Relaxed structures from a DFT study of perovskite CaTiO3; (001) film at +2% biaxial strain

They can include metastable forms, forms that only their symmetry keeps from distorting, and reference structures, such as a clean host or a free molecule. Many lattices were held, and may come from another functional. Learned potentials proposed many of the starting structures, and made any amorphous part.

A crystal, started in the perovskite structure (4 Ca, 12 O and 4 Ti atoms), loosely relaxed in PBEsol while clamped as a (001) film:
20
Lattice="3.8081 0.0008 3.7587 -3.9515 0.0008 3.7587 0 -7.7596 0" pbc="T T T"
Ca -0.087 -0.034 0.293
O 1.548 -3.842 1.728
Ti -1.908 -5.894 1.979
Ti -1.87 -2.003 1.99
O -0.064 -6.101 2.29
O -1.763 -3.844 2.345
O -0.046 -1.622 2.264
Ca -3.798 -3.921 3.639
Ca 0.196 -3.91 3.707
O -2.38 -6.101 3.842
O 2.159 -5.443 3.847
O 2.19 -2.242 3.842
O -2.322 -1.577 3.836
Ca -0.205 -0.04 3.977
O 1.649 -7.721 5.35
O -0.127 -5.495 5.411
O -0.111 -2.227 5.4
Ti -1.952 -5.868 5.726
Ti -1.963 -2.022 5.685
O -1.681 -7.719 5.948

A crystal, started in the perovskite structure (CaTiO3), relaxed in PBEsol while clamped as a (001) film:
{"group": "Pmn2_1", "cell": {"a": 7.509, "b": 5.487, "c": 5.487}, "sites": [["Ca", "2a", 0, 0.2111, 0.4959], ["Ca", "2a", 0, 0.7038, 0.9828], ["O", "2a", 0, 0.2731, 0.0823], ["O", "2a", 0, 0.7698, 0.4222], ["O", "4b", 0.2074, 0.4584, 0.7148], ["O", "4b", 0.2085, 0.9615, 0.7929], ["Ti", "4b", 0.2463, 0.2453, 0.9774]]}

A crystal, started in the perovskite structure (CaTiO3), relaxed in r2SCAN+rVV10 while clamped as a (001) film:
{"group": "Pmn2_1", "cell": {"a": 7.521, "b": 5.494, "c": 5.494}, "sites": [["Ca", "2a", 0, 0.213, 0.4957], ["Ca", "2a", 0, 0.7059, 0.9838], ["O", "2a", 0, 0.2717, 0.0802], ["O", "2a", 0, 0.7687, 0.4228], ["O", "4b", 0.2083, 0.4593, 0.7151], ["O", "4b", 0.2093, 0.9625, 0.7918], ["Ti", "4b", 0.2466, 0.2457, 0.9786]]}

A crystal, started in the perovskite structure (CaTiO3), relaxed in LDA while clamped as a (001) film:
{"group": "Pmn2_1", "cell": {"a": 7.431, "b": 5.434, "c": 5.434}, "sites": [["Ca", "2a", 0, 0.2088, 0.4992], ["Ca", "2a", 0, 0.7041, 0.9837], ["O", "2a", 0, 0.2734, 0.0843], ["O", "2a", 0, 0.7705, 0.4172], ["O", "4b", 0.2059, 0.4602, 0.7134], ["O", "4b", 0.2067, 0.962, 0.7896], ["Ti", "4b", 0.247, 0.2466, 0.9816]]}
